Relaxed crystal structures

YAl4N5 (R3m), relaxed in r2SCAN:
{"group": "R3m", "cell": {"a": 3.195, "c": 38.963}, "sites": [["Y", "3a", 0, 0, 0.6208], ["Al", "3a", 0, 0, 0.356], ["Al", "3a", 0, 0, 0.086], ["Al", "3a", 0, 0, 0.4829], ["Al", "3a", 0, 0, 0.213], ["N", "3a", 0, 0, 0.0054], ["N", "3a", 0, 0, 0.404], ["N", "3a", 0, 0, 0.1341], ["N", "3a", 0, 0, 0.531], ["N", "3a", 0, 0, 0.2605]]}

LaYN2 (Pnma), relaxed in r2SCAN:
{"group": "Pnma", "cell": {"a": 7.147, "b": 5.112, "c": 8.423}, "sites": [["Y", "4c", 0.0704, 0.25, 0.1247], ["La", "4c", 0.0896, 0.25, 0.6231], ["N", "4c", 0.07, 0.75, 0.1205], ["N", "4c", 0.1046, 0.75, 0.6429]]}

NdYN2 (Pna21), relaxed in r2SCAN:
{"group": "Pna2_1", "cell": {"a": 7.079, "b": 8.196, "c": 5.125}, "sites": [["Y", "4a", 0.0781, 0.1251, 0], ["Nd", "4a", 0.0879, 0.6245, -0.0044], ["N", "4a", 0.0748, 0.1198, 0.4645], ["N", "4a", 0.0924, 0.6319, 0.4783]]}

YN (Cmmm), relaxed in r2SCAN:
{"group": "Cmmm", "cell": {"a": 4.846, "b": 10.957, "c": 3.654}, "sites": [["Y", "2a", 0, 0, 0], ["Y", "4j", 0, 0.3521, 0.5], ["N", "2b", 0.5, 0, 0], ["N", "4j", 0, 0.1469, 0.5]]}

LaY2N3 (P61), relaxed in r2SCAN:
{"group": "P6_1", "cell": {"a": 7.102, "c": 15.286}, "sites": [["La", "6a", 0.3357, 0.0002, 0], ["Y", "6a", -0.007, 0.3298, 0.0017], ["Y", "6a", 0.6645, 0.6717, -0.0015], ["N", "6a", 0.33, 0.3472, -0.0092], ["N", "6a", 0.6764, 0.0015, -0.0083], ["N", "6a", 0.9844, 0.6532, -0.0014]]}

ScN (P63/mmc), relaxed in r2SCAN:
{"group": "P6_3/mmc", "cell": {"a": 3.713, "c": 4.487}, "sites": [["Sc", "2c", "1/3", "2/3", 0.25], ["N", "2d", "1/3", "2/3", 0.75]]}

YAcN2 (Pna21), relaxed in r2SCANh:
{"group": "Pna2_1", "cell": {"a": 7.037, "b": 8.153, "c": 5.871}, "sites": [["Y", "4a", 0.0725, 0.1252, 0], ["Ac", "4a", 0.0932, 0.6226, -0.0098], ["N", "4a", 0.0643, 0.113, 0.3858], ["N", "4a", 0.1042, 0.6416, 0.4306]]}

YScN2 (Pna21), relaxed in r2SCAN:
{"group": "Pna2_1", "cell": {"a": 6.692, "b": 7.697, "c": 4.749}, "sites": [["Sc", "4a", 0.0745, 0.1241, 0], ["Y", "4a", 0.0927, 0.625, -0.0053], ["N", "4a", 0.0697, 0.1168, 0.4785], ["N", "4a", 0.0979, 0.6352, 0.4894]]}
